Relaxed point defects in LaB3N4 (P-62c)

Each is one defect in a periodic cell, named by the atoms that it adds and removes. Nearby atoms may have rearranged, and its site needn't be the most stable one. Unless it was free, the lattice is the bulk crystal's, which may come from another functional.

N in place of one La atom (B42La13N57, charge -2), loosely relaxed in r2SCAN:
112
Lattice="-2.1985 3.8079 8.772 6.5955 -3.8079 8.772 2.1985 11.4238 0" pbc="T T T"
B 2.199 11.408 0.098
N 2.296 6.447 2.131
La 2.202 8.874 2.176
B -0.031 2.504 3.64
B 2.197 6.32 3.739
B 4.402 10.066 3.696
B 2.292 3.742 3.956
N 1.453 -0.049 4.122
N 1.458 2.464 4.109
B 2.176 1.218 4.164
N 3.663 1.224 4.194
N 1.496 5.022 4.158
B 2.202 11.394 4.272
N 1.478 12.65 4.331
N 3.661 6.319 4.407
N 1.457 7.58 4.365
B 4.394 7.59 4.435
N 1.468 10.129 4.365
N 3.674 8.847 4.454
N 3.671 3.745 4.594
B 0.058 5.016 4.865
B 4.383 5.037 5.046
B 2.205 8.848 4.992
N 0.095 5.021 6.365
La 0.125 2.569 6.538
La 2.103 6.234 6.521
La 4.383 10.268 6.53
La 4.281 2.449 6.633
N 4.398 5.127 6.647
La 6.613 6.335 6.597
N 2.167 8.855 6.559
N 6.613 8.898 6.575
La 0.009 10.143 6.552
N 2.188 1.267 6.807
B 6.59 1.245 8.123
B 2.184 8.862 8.11
B 6.595 8.876 8.144
B 0.023 12.69 8.134
B 4.381 5.057 8.19
B 2.186 1.271 8.296
N 3.662 -1.27 8.749
N 5.86 -0.027 8.671
N 5.855 2.53 8.747
B 6.586 3.789 8.749
N 1.445 7.593 8.717
N 3.661 8.881 8.745
N 1.456 10.153 8.702
N 1.478 12.688 8.716
N 5.861 -2.576 8.771
B 4.41 -0.016 8.773
N 3.639 3.797 8.788
N 5.851 5.049 8.79
N 8.059 6.334 8.767
B 4.373 7.615 8.791
N 5.827 7.594 8.755
N -0.732 8.858 8.757
B 2.188 11.424 8.759
N 3.682 1.236 8.889
N 1.467 2.556 8.92
B 2.178 3.8 8.92
N -0.746 6.316 8.943
N 3.623 6.354 8.897
B -0.009 7.586 8.893
N 3.634 11.405 8.88
B -0.028 5.054 9
N 1.451 5.063 9.043
N -0.757 3.795 9.085
B 2.141 6.389 9.275
B 4.41 10.143 9.344
B -0.003 10.154 9.317
B 6.554 -1.291 9.425
B 4.402 2.519 9.4
B 6.576 6.32 9.373
B 0.009 2.487 9.503
N 6.269 -1.155 10.907
La 6.598 1.233 10.909
La 2.249 9.183 10.931
La 2.257 1.215 11.012
N 4.421 2.581 10.972
La 4.395 5.006 10.979
N 6.532 6.288 10.957
La 6.564 8.841 10.953
N 4.454 10.108 10.989
N 2.228 13.531 10.99
N 1.701 6.661 11.108
N 0.581 7.256 11.17
B 6.585 6.316 12.546
B 4.418 2.521 12.565
B 4.421 10.127 12.608
B 2.176 6.384 12.699
B 4.429 -0.028 13.144
N 5.871 -0.041 13.092
N 1.475 2.522 13.142
N 5.882 2.525 13.079
B 2.198 3.776 13.096
B 6.597 3.776 13.118
N 5.864 5.042 13.145
N 3.657 6.328 13.08
B 4.39 7.596 13.147
N 3.698 1.242 13.175
N 3.657 3.779 13.181
N 5.844 7.588 13.154
N 3.668 8.858 13.195
N 5.878 10.141 13.172
N 3.661 11.394 13.188
B 2.216 1.264 13.786
B 4.395 5.04 13.768
B 6.618 8.868 13.755
N 4.412 5.089 15.317
N 6.618 8.887 15.325
La 4.56 2.425 15.381
N 5.844 7.603 17.491

N in place of one La atom (B42La13N57, charge -4), loosely relaxed in r2SCAN:
112
Lattice="-2.1985 3.8079 8.772 6.5955 -3.8079 8.772 2.1985 11.4238 0" pbc="T T T"
B 2.204 11.391 0.094
N 2.223 6.544 2.164
La 2.19 8.898 2.186
B -0.034 2.505 3.647
B 2.17 6.338 3.738
B 4.398 10.068 3.695
B 2.267 3.751 3.77
N 1.444 -0.044 4.113
B 2.164 1.24 4.111
N 3.652 1.23 4.119
N 1.446 2.48 4.088
N 1.47 5.035 4.121
B 2.198 11.395 4.279
N 1.47 12.646 4.341
N 3.647 6.332 4.427
N 1.442 7.587 4.41
B 4.386 7.591 4.436
N 3.666 8.85 4.447
N 1.457 10.132 4.376
N 3.652 3.757 4.456
B 0.066 5.015 4.863
B 4.358 5.029 4.994
B 2.2 8.852 5.007
N 0.111 5.017 6.363
La 4.278 2.456 6.539
La 0.138 2.558 6.522
La 4.392 10.253 6.538
N 4.391 5.058 6.613
La 2.101 6.245 6.59
La 6.602 6.317 6.585
N 2.206 8.898 6.571
N 6.632 8.879 6.576
La 0.014 10.106 6.595
N 2.2 1.25 6.797
B 6.606 8.865 8.146
B 0.018 12.673 8.136
B 6.622 1.231 8.168
B 4.376 5.043 8.178
B 2.178 8.833 8.151
B 2.191 1.256 8.289
N 3.674 -1.278 8.74
N 5.873 -0.038 8.677
N 5.851 2.528 8.739
B 6.583 3.783 8.742
N 1.464 7.558 8.68
N 5.841 7.585 8.747
N 1.449 10.136 8.727
N 1.476 12.664 8.719
N 5.867 -2.59 8.782
B 4.423 -0.023 8.767
N 3.634 3.782 8.767
N 5.848 5.041 8.777
N 8.056 6.321 8.762
B 4.383 7.597 8.79
N 3.677 8.866 8.767
B 2.187 11.399 8.77
N 3.69 1.229 8.875
N 1.466 2.536 8.904
B 2.17 3.793 8.911
N 3.651 6.328 8.862
N -0.736 8.849 8.894
N 3.638 11.389 8.877
B -0.027 5.041 9.043
N -0.747 6.284 9.015
N -0.757 3.765 9.068
N 1.453 5.041 9.06
B 0.069 7.557 9.307
B 4.398 2.524 9.371
B 6.574 6.312 9.367
B 2.164 6.4 9.397
B 4.42 10.133 9.369
B -0.029 10.151 9.376
B 6.569 -1.307 9.453
B 0.007 2.464 9.489
N 6.231 -1.15 10.923
La 6.564 1.257 10.922
N 0.556 7.452 10.949
La 2.252 1.225 11.009
N 4.399 2.614 10.972
La 4.348 5.038 10.972
N 6.513 6.282 10.957
N 1.932 6.76 10.958
La 6.566 8.843 10.959
La 2.216 9.129 10.957
N 4.536 10.153 10.991
N 2.237 13.534 10.987
B 2.161 6.401 12.525
B 4.404 2.537 12.582
B 6.573 6.316 12.561
B 4.427 10.133 12.587
N 5.864 -0.042 13.109
N 1.467 2.528 13.149
N 5.867 2.536 13.096
B 2.179 3.794 13.082
B 6.587 3.784 13.134
N 5.852 5.046 13.145
N 3.647 6.33 13.075
B 4.381 7.595 13.138
B 4.426 -0.024 13.157
N 3.693 1.246 13.175
N 3.644 3.789 13.194
N 5.838 7.584 13.166
N 3.669 8.861 13.175
N 5.877 10.142 13.192
N 3.657 11.399 13.184
B 2.216 1.268 13.787
B 4.39 5.049 13.766
B 6.615 8.86 13.764
N 4.441 5.087 15.334
N 6.617 8.871 15.331
La 4.597 2.429 15.429
N 5.838 7.594 17.486

N in place of one La atom (B42La13N57, charge +1, atomic moments summing to 0.7 μB), relaxed in r2SCAN:
112
Lattice="-2.1985 3.8079 8.772 6.5955 -3.8079 8.772 2.1985 11.4238 0" pbc="T T T"
N 1.748 1.274 2.218
N 0.845 1.933 2.206
N 2.174 6.355 2.185
La 2.196 8.903 2.211
B 2.193 6.368 3.796
B 4.38 10.184 3.766
B 0.012 2.546 4.271
N 1.45 0.01 4.427
N 3.657 1.29 4.389
B 2.184 3.832 4.423
N 3.635 3.819 4.367
N 1.461 5.09 4.364
N 3.653 6.368 4.38
N 1.448 7.631 4.389
B 4.375 7.64 4.397
N 3.651 8.895 4.443
N 1.458 10.187 4.383
B 2.219 11.432 4.418
N 1.48 12.714 4.434
N 1.434 2.596 4.569
B 2.194 1.276 4.914
B 0.014 5.092 4.971
B 4.375 5.093 4.986
B 2.186 8.9 5.004
N -0.029 5.052 6.519
N 2.208 1.27 6.634
La 4.348 2.546 6.573
N 4.356 5.097 6.582
La 2.151 6.357 6.588
La 6.572 6.36 6.58
N 2.137 8.898 6.597
N 6.611 8.896 6.56
La -0.011 10.183 6.571
La 4.375 10.187 6.565
La 0.008 2.553 6.791
B 6.593 1.304 8.122
B 6.573 8.905 8.134
B 2.199 1.274 8.204
B 4.376 5.091 8.17
B 2.175 8.904 8.175
B -0.014 12.713 8.191
B -0.008 5.087 8.327
N -0.765 6.406 8.608
N 5.877 -2.512 8.736
N 5.865 2.56 8.74
B -0.017 7.65 8.726
N -0.744 8.91 8.741
N 3.657 -1.254 8.763
B 4.374 0.004 8.774
N 5.853 -0.004 8.768
N 3.674 1.265 8.798
N 1.467 2.566 8.848
B -2.181 3.822 8.774
N -0.746 3.829 8.813
B 2.181 3.835 8.826
N 3.643 3.823 8.788
B 6.588 3.83 8.755
N 8.042 3.83 8.768
N 1.455 5.1 8.784
N 5.859 5.093 8.765
N 3.649 6.378 8.788
N 8.055 6.386 8.787
N 1.43 7.632 8.805
B 4.379 7.639 8.773
N 5.845 7.646 8.761
N 3.645 8.896 8.77
N 1.456 10.182 8.785
B 2.181 11.446 8.801
N 3.64 11.436 8.809
N 1.445 12.703 8.795
B 6.604 -1.252 8.88
B 4.403 2.546 9.362
B 2.161 6.351 9.362
B 6.586 6.38 9.366
B -0.006 10.185 9.354
B 4.375 10.16 9.368
B -0.014 2.575 9.5
La 6.665 1.334 10.938
N 4.487 2.529 10.931
La 4.436 5.056 10.946
La 2.178 1.281 10.968
N 2.26 6.322 10.968
N 6.544 6.441 10.963
La 2.174 8.914 10.968
La 6.548 8.892 10.967
N 4.413 10.113 10.97
N 2.156 13.761 11.006
B 4.406 2.549 12.467
B 2.163 6.344 12.575
B 6.589 6.379 12.561
B 4.376 10.163 12.565
B 4.375 -0.002 13.117
N 5.852 -0.013 13.088
N 3.665 1.264 13.095
N 1.464 2.569 13.15
N 5.874 2.552 13.098
B 2.176 3.835 13.115
N 3.65 3.828 13.084
B 6.594 3.827 13.137
N 5.863 5.09 13.149
N 3.657 6.377 13.134
N 3.638 11.439 13.149
B 4.382 7.639 13.155
N 5.847 7.646 13.162
N 3.647 8.896 13.167
N 5.854 10.17 13.162
B 2.175 1.285 13.735
B 4.382 5.095 13.724
B 6.573 8.908 13.795
La 4.397 2.534 15.147
N 4.362 5.063 15.325
N 6.578 8.914 15.36

N in place of one La atom (B42La13N57, charge -3, atomic moments summing to 0.7 μB), loosely relaxed in r2SCAN:
112
Lattice="-2.1985 3.8079 8.772 6.5955 -3.8079 8.772 2.1985 11.4238 0" pbc="T T T"
B 2.201 11.405 0.101
N 2.26 6.487 2.142
La 2.194 8.883 2.18
B -0.026 2.501 3.651
B 2.188 6.327 3.741
B 4.402 10.067 3.698
B 2.287 3.738 3.875
N 1.453 -0.048 4.125
B 2.172 1.23 4.149
N 1.453 2.472 4.128
N 1.488 5.028 4.14
N 3.661 1.226 4.172
B 2.203 11.396 4.274
N 1.472 12.646 4.335
N 3.66 6.327 4.412
N 1.453 7.58 4.388
B 4.392 7.593 4.437
N 1.467 10.131 4.367
N 3.674 3.747 4.529
N 3.67 8.85 4.451
B 0.063 5.013 4.862
B 4.372 5.034 5.02
B 2.203 8.85 4.999
N 0.106 5.024 6.364
La 0.133 2.566 6.526
La 4.391 10.258 6.535
La 4.281 2.454 6.582
N 4.386 5.1 6.635
La 2.108 6.238 6.558
La 6.608 6.328 6.593
N 2.186 8.882 6.563
N 6.623 8.888 6.578
La 0.013 10.131 6.568
N 2.195 1.259 6.805
B 6.596 1.243 8.134
B 2.181 8.853 8.125
B 6.597 8.872 8.148
B 0.018 12.687 8.135
B 4.373 5.053 8.192
B 2.187 1.266 8.295
N 3.666 -1.271 8.748
N 5.866 -0.033 8.67
N 5.854 2.533 8.741
B 6.585 3.791 8.746
N 1.456 7.58 8.691
N 1.454 10.15 8.714
N 1.474 12.679 8.717
N 5.861 -2.58 8.778
B 4.416 -0.017 8.768
N 3.636 3.79 8.784
N 5.846 5.048 8.788
N 8.059 6.333 8.766
B 4.377 7.607 8.797
N 5.834 7.588 8.752
N -0.737 8.859 8.801
N 3.663 8.873 8.757
B 2.188 11.417 8.765
N 3.684 1.234 8.881
N 1.465 2.551 8.914
B 2.173 3.802 8.922
N 3.634 6.346 8.899
N 3.636 11.398 8.879
B -0.027 5.052 9.021
N -0.748 6.309 8.961
B 0.015 7.585 9.012
N -0.757 3.786 9.078
N 1.449 5.056 9.051
B -0.012 10.156 9.338
B 6.56 -1.296 9.437
B 4.403 2.52 9.388
B 6.576 6.318 9.373
B 2.14 6.401 9.374
B 4.41 10.136 9.359
B 0.006 2.478 9.495
N 6.262 -1.164 10.917
La 6.595 1.235 10.913
La 2.215 9.138 10.941
La 2.252 1.211 11.016
N 4.415 2.586 10.973
La 4.381 5.008 10.979
N 6.526 6.285 10.958
N 1.799 6.703 11.015
La 6.563 8.841 10.957
N 4.475 10.115 10.991
N 2.23 13.538 10.989
N 0.569 7.324 11.074
B 4.416 2.523 12.572
B 6.583 6.316 12.553
B 2.173 6.386 12.608
B 4.421 10.128 12.596
N 5.868 -0.047 13.101
N 1.474 2.525 13.146
N 5.881 2.53 13.085
B 2.192 3.785 13.093
B 6.596 3.781 13.127
N 5.86 5.044 13.144
N 3.656 6.329 13.071
B 4.388 7.596 13.144
B 4.428 -0.027 13.152
N 3.695 1.241 13.176
N 3.655 3.78 13.185
N 5.843 7.584 13.162
N 3.668 8.858 13.188
N 5.877 10.142 13.181
N 3.66 11.395 13.189
B 2.215 1.266 13.787
B 4.391 5.045 13.762
B 6.615 8.865 13.758
N 4.418 5.091 15.318
N 6.615 8.882 15.328
La 4.572 2.427 15.397
N 5.841 7.602 17.487

N in place of one B atom (B41La14N57, charge +2), loosely relaxed in r2SCAN:
112
Lattice="-2.1985 3.8079 8.772 6.5955 -3.8079 8.772 2.1985 11.4238 0" pbc="T T T"
N 0.012 2.501 2.174
N 2.195 6.343 2.195
La 2.203 8.845 2.228
B 0.003 2.533 3.784
B 2.2 6.344 3.794
B 4.394 10.153 3.793
N 1.459 -0.001 4.379
N 3.669 1.264 4.388
N 1.47 2.544 4.377
B 2.198 3.811 4.388
N 3.653 3.81 4.385
N 1.467 5.072 4.402
N 3.669 6.355 4.386
B 0.002 7.62 4.383
N 1.459 7.615 4.388
B 4.398 7.616 4.385
N 3.669 8.88 4.38
N 1.471 10.163 4.38
B 2.2 11.423 4.378
N 1.47 12.689 4.386
B 2.203 1.265 4.987
B -0.007 5.076 4.975
B 4.391 5.076 4.982
B 2.198 8.886 4.991
La 6.559 6.33 6.55
N 2.19 1.268 6.578
La 0.033 2.516 6.55
La 4.403 2.54 6.579
N -0.046 5.068 6.594
N 4.393 5.078 6.581
La 2.208 6.353 6.57
N 2.201 8.887 6.575
N 6.604 8.858 6.594
La 0.004 10.137 6.575
La 4.383 10.157 6.574
B -0.01 5.149 8.126
B 6.535 8.843 8.126
B 0.067 12.664 8.129
B 2.199 1.261 8.167
B 6.605 1.276 8.164
B 4.388 5.082 8.167
B 2.199 8.886 8.169
N 5.92 -2.64 8.766
N 3.696 -1.288 8.771
B 4.407 -0.012 8.773
N 5.867 -0.026 8.774
N 3.674 1.253 8.772
N 1.443 2.551 8.774
N 5.875 2.557 8.772
N -2.198 3.81 8.771
N -0.849 3.811 8.774
B 2.183 3.809 8.774
N 3.646 3.808 8.776
B 6.605 3.825 8.775
N 8.066 3.847 8.774
N 1.431 5.061 8.769
N 5.884 5.094 8.777
N 3.651 6.348 8.769
N -0.721 6.376 8.77
N 8.122 6.449 8.772
B 0.008 7.642 8.77
N 1.458 7.621 8.769
B 4.372 7.611 8.771
N 5.833 7.612 8.772
N -0.727 8.898 8.769
N 3.664 8.877 8.771
N 1.474 10.161 8.771
B 2.217 11.406 8.772
N 3.672 11.413 8.771
N 1.485 12.67 8.773
B 6.66 -1.235 9.415
B 0.003 2.464 9.42
B 4.399 2.538 9.374
B 2.183 6.348 9.375
B 6.533 6.385 9.419
B 4.404 10.14 9.376
B 0.009 10.166 9.376
N -0.022 2.533 10.949
N 6.613 6.371 10.95
La 2.22 1.256 10.967
La 6.598 1.286 10.963
N 4.401 2.529 10.967
La 0.034 5.096 10.995
La 4.378 5.068 10.967
N 2.191 6.338 10.963
La 2.195 8.886 10.964
La 6.562 8.897 10.992
N 4.404 10.149 10.966
B 4.398 2.538 12.553
B 2.2 6.35 12.562
B 6.601 6.353 12.566
B 4.395 10.154 12.557
N 5.857 -0.002 13.147
N 5.868 5.075 13.143
B 4.398 0 13.166
N 3.67 1.262 13.167
N 1.47 2.544 13.158
N 5.869 2.548 13.164
B 2.2 3.809 13.159
N 3.657 3.81 13.155
N 3.669 6.357 13.154
B 4.395 7.617 13.16
N 5.857 7.619 13.17
N 3.665 8.88 13.157
N 5.865 10.161 13.169
N 3.658 11.424 13.16
B 2.201 1.264 13.749
B 4.398 5.085 13.749
B 6.599 8.892 13.761
La 4.397 2.58 15.319
N 4.404 5.078 15.348
N 6.612 8.911 15.369

N in place of one B atom (B41La14N57, charge +1, atomic moments summing to 0.7 μB), loosely relaxed in r2SCAN:
112
Lattice="-2.1985 3.8079 8.772 6.5955 -3.8079 8.772 2.1985 11.4238 0" pbc="T T T"
N 0 0.001 0.005
N 0.014 2.527 2.187
N 2.196 6.349 2.192
La 2.199 8.872 2.214
B 0.006 2.537 3.784
B 2.199 6.346 3.789
B 4.395 10.15 3.792
N 1.459 -0.002 4.384
N 3.669 1.262 4.393
N 1.472 2.545 4.387
B 2.2 3.809 4.387
N 3.656 3.808 4.386
N 1.469 5.071 4.392
N 3.668 6.354 4.388
B 0.001 7.618 4.383
N 1.459 7.617 4.386
B 4.397 7.616 4.384
N 3.669 8.878 4.392
N 1.468 10.163 4.385
B 2.2 11.424 4.381
N 1.473 12.688 4.382
B 2.2 1.267 4.99
B -0.005 5.081 4.977
B 4.395 5.076 4.984
B 2.197 8.886 4.991
N 2.193 1.269 6.582
La 0.015 2.539 6.564
La 4.398 2.536 6.578
N -0.023 5.084 6.579
N 4.398 5.078 6.581
La 6.585 6.339 6.563
La 2.199 6.355 6.576
N 2.195 8.887 6.58
N 6.593 8.864 6.58
La -0.002 10.143 6.578
La 4.391 10.155 6.574
B -0.018 5.114 8.132
B 6.571 8.852 8.134
B 0.041 12.69 8.137
B 2.195 1.265 8.168
B 6.601 1.27 8.166
B 4.395 5.082 8.168
B 2.197 8.885 8.171
N 5.894 -2.591 8.768
N 3.691 -1.282 8.766
B 4.403 -0.009 8.77
N 5.861 -0.021 8.779
N 3.671 1.256 8.769
N 1.448 2.553 8.778
N 5.871 2.552 8.772
N -0.794 3.81 8.774
B 2.187 3.809 8.771
N 3.649 3.809 8.773
B 6.602 3.819 8.772
N 8.06 3.838 8.768
N 1.441 5.062 8.762
N 5.885 5.088 8.777
N 3.659 6.35 8.771
N -0.727 6.363 8.769
N 8.092 6.4 8.773
B 0.003 7.629 8.771
N 1.456 7.617 8.773
B 4.385 7.612 8.771
N 5.847 7.613 8.774
N -0.728 8.89 8.768
N 3.668 8.876 8.769
N 1.472 10.164 8.772
B 2.209 11.417 8.773
N 3.665 11.417 8.774
N 1.478 12.683 8.772
B 6.634 -1.261 9.407
B -0.011 2.503 9.412
B 4.397 2.538 9.374
B 2.185 6.344 9.375
B 6.57 6.375 9.411
B 4.405 10.142 9.376
B 0.006 10.165 9.376
La 2.207 1.262 10.967
La 6.602 1.28 10.965
N -0.014 2.528 10.964
N 4.398 2.533 10.964
La 0.014 5.077 10.983
La 4.392 5.074 10.969
N 2.195 6.338 10.963
N 6.599 6.366 10.964
La 2.199 8.883 10.969
La 6.591 8.892 10.98
N 4.408 10.146 10.963
B 4.396 2.538 12.552
B 2.198 6.345 12.561
B 6.595 6.352 12.564
B 4.398 10.151 12.555
N 5.857 0.002 13.147
N 3.656 11.422 13.149
B 4.398 0 13.158
N 3.668 1.261 13.159
N 1.47 2.543 13.159
N 5.867 2.548 13.151
B 2.199 3.807 13.159
N 3.656 3.809 13.153
N 5.868 5.073 13.154
N 3.669 6.355 13.156
B 4.397 7.617 13.16
N 5.856 7.619 13.167
N 3.668 8.879 13.158
N 5.87 10.16 13.159
B 2.198 1.262 13.752
B 4.397 5.08 13.754
B 6.603 8.889 13.759
La 4.392 2.557 15.329
N 4.397 5.076 15.351
N 6.613 8.895 15.356

La in place of one N atom (B42La15N55, charge +5, atomic moments summing to 0.5 μB), relaxed in r2SCAN:
112
Lattice="-2.1985 3.8079 8.772 6.5955 -3.8079 8.772 2.1985 11.4238 0" pbc="T T T"
N 2.14 6.236 2.193
La 2.229 8.542 2.202
La 2.205 11.489 2.201
B 2.193 6.317 3.844
B 4.388 10.166 3.834
B -0.005 2.545 4.16
N 3.684 1.293 4.4
N 1.454 2.561 4.377
B 2.203 3.831 4.401
N 3.653 3.818 4.375
N 1.467 5.073 4.419
N 3.661 6.363 4.38
N 1.464 7.616 4.392
B 4.387 7.63 4.402
N 3.667 8.893 4.393
N 1.483 10.198 4.434
N 1.449 0.022 4.456
N 1.478 12.703 4.47
B 2.208 11.433 4.658
B 2.218 1.289 5.029
B 0.01 5.105 4.998
B 4.394 5.091 4.992
B 2.209 8.888 5.015
N 2.196 1.333 6.582
La 4.408 2.563 6.607
N -0.031 5.099 6.575
N 4.4 5.082 6.572
La 2.216 6.364 6.575
La 6.56 6.351 6.575
N 2.199 8.898 6.583
N 6.593 8.912 6.562
La -0.019 10.149 6.583
La 4.406 10.164 6.582
La 0.024 2.559 6.701
B 6.601 1.292 8.136
B 0.01 5.103 8.136
B 6.567 8.905 8.12
B 2.205 1.29 8.174
B 4.401 5.094 8.16
B 2.196 8.905 8.161
B 0.006 12.695 8.163
N 5.877 -2.526 8.684
N -0.75 3.84 8.742
N 3.682 6.382 8.734
N 8.079 6.393 8.731
B 4.398 7.643 8.745
N -0.733 8.885 8.737
N 3.645 11.449 8.737
N 3.645 -1.245 8.759
B 4.372 0.014 8.761
N 5.848 -0.008 8.766
N 3.669 1.274 8.776
N 1.468 2.569 8.819
N 5.876 2.552 8.766
B 2.215 3.828 8.782
N 3.663 3.829 8.783
B 6.598 3.818 8.773
N 8.06 3.811 8.773
N 1.483 5.102 8.752
N 5.883 5.093 8.785
N -0.743 6.374 8.767
B 0.005 7.643 8.751
N 1.455 7.63 8.78
N 5.857 7.644 8.757
N 3.661 8.903 8.769
N 1.464 10.176 8.774
B 2.193 11.439 8.759
N 1.468 12.704 8.796
B 6.593 -1.26 8.971
B 2.251 6.384 9.302
B 6.601 6.385 9.327
B -0.004 10.129 9.314
B 4.346 10.2 9.306
B -0.008 2.552 9.384
B 4.408 2.552 9.376
N 4.445 2.528 10.944
La 2.19 1.307 10.965
La 6.605 1.266 10.951
N -0.111 2.664 10.98
La 4.462 5.103 10.952
La 0.379 5.274 10.964
N 2.339 6.36 10.96
N 6.722 6.452 10.966
La 2.195 8.897 10.965
La 6.214 9.048 10.963
N 4.303 10.255 10.962
B 4.408 2.551 12.489
B 2.25 6.381 12.632
B 6.601 6.385 12.604
B 4.343 10.199 12.619
N 3.661 1.273 13.121
N 5.879 2.55 13.122
N 1.465 2.57 13.136
B 2.208 3.826 13.141
N 3.663 3.834 13.103
B 6.601 3.819 13.144
N 5.882 5.092 13.137
B 4.37 0.011 13.158
N 5.847 -0.009 13.156
N 3.682 6.382 13.189
B 4.398 7.642 13.181
N 5.856 7.643 13.174
N 3.659 8.9 13.154
N 5.84 10.178 13.174
N 3.639 11.446 13.179
B 4.399 5.101 13.746
B 2.184 1.284 13.753
B 6.565 8.902 13.811
La 4.38 2.577 15.184
N 4.387 5.057 15.34
N 6.606 8.9 15.366
B 4.404 0.013 17.287

B in place of one N atom (B43La14N55, charge -2), loosely relaxed in r2SCAN:
112
Lattice="-2.1985 3.8079 8.772 6.5955 -3.8079 8.772 2.1985 11.4238 0" pbc="T T T"
B 0.014 2.524 2.193
N 2.232 6.335 2.191
La 2.2 8.88 2.197
B 2.199 6.33 3.774
B 4.39 10.164 3.778
B 0 2.534 3.879
N 1.457 0.004 4.398
N 3.675 1.273 4.398
B 2.201 3.802 4.405
N 3.667 3.813 4.384
N 1.474 5.065 4.38
N 3.671 6.352 4.393
N 1.459 7.607 4.378
B 4.398 7.615 4.383
N 3.669 8.876 4.394
N 1.471 10.151 4.378
B 2.195 11.425 4.405
N 1.486 2.547 4.513
N -0.752 3.817 4.488
N 1.462 12.672 4.512
B 2.207 1.27 5.016
B 0.008 5.07 5.005
B 4.403 5.075 4.983
B 2.197 8.879 4.981
N 6.542 8.894 6.544
N 2.234 1.222 6.614
La -0.003 2.534 6.598
La 4.402 2.533 6.58
N 0.067 5.069 6.577
N 4.402 5.071 6.578
La 2.196 6.341 6.578
La 6.593 6.362 6.578
N 2.19 8.878 6.576
La 0.002 10.163 6.576
La 4.396 10.154 6.574
B 6.596 1.276 8.142
B 0.014 5.084 8.15
B 6.593 8.886 8.141
B 2.205 1.262 8.183
B 4.401 5.075 8.168
B 2.199 8.881 8.173
B -0.017 12.692 8.183
N 5.862 -2.553 8.647
N 5.85 0.014 8.647
N -0.714 6.357 8.657
N 3.671 -1.261 8.758
B 4.404 0.002 8.751
N 3.666 1.265 8.792
N 1.469 2.549 8.783
N 5.86 2.546 8.761
N -0.74 3.814 8.77
B 2.199 3.811 8.785
N 3.657 3.809 8.767
B 6.593 3.804 8.78
N 8.048 3.802 8.792
N 1.48 5.075 8.776
N 5.869 5.069 8.765
N 3.673 6.354 8.766
N 8.065 6.352 8.795
B 0.001 7.612 8.751
N 1.467 7.619 8.776
B 4.402 7.616 8.772
N 5.857 7.614 8.762
N -0.727 8.878 8.756
N 3.673 8.879 8.769
N 1.471 10.16 8.764
B 2.197 11.423 8.777
N 3.653 11.422 8.786
N 1.465 12.683 8.771
B 6.598 -1.267 9.278
B -0.009 2.546 9.388
B 4.393 2.537 9.377
B 6.599 6.344 9.378
B 2.203 6.352 9.377
B -0.004 10.143 9.38
B 4.41 10.153 9.382
La 6.576 1.241 10.96
La 2.191 1.274 10.968
N -0.023 2.512 10.967
N 4.367 2.557 10.965
La -0.002 5.111 10.974
La 4.394 5.081 10.964
N 6.593 6.311 10.964
N 2.23 6.378 10.965
La 2.201 8.885 10.967
La 6.644 8.873 10.965
N 4.402 10.164 10.964
B 4.391 2.541 12.547
B 4.409 10.154 12.548
B 6.599 6.339 12.55
B 2.206 6.357 12.554
N 3.659 1.266 13.145
N 1.466 2.557 13.138
B 2.199 3.816 13.145
B 6.596 3.801 13.146
N 5.872 5.065 13.148
N 3.674 6.359 13.147
B 4.404 7.618 13.149
N 3.654 11.425 13.142
B 4.4 0.002 13.173
N 5.865 2.543 13.159
N 3.656 3.817 13.155
N 5.859 7.611 13.164
N 3.675 8.881 13.158
N 5.869 10.16 13.167
B 2.186 1.276 13.745
B 4.405 5.089 13.753
B 6.589 8.881 13.785
La 4.404 2.537 15.331
N 4.427 5.131 15.32
N 6.525 8.886 15.385
B 4.395 0.007 17.531
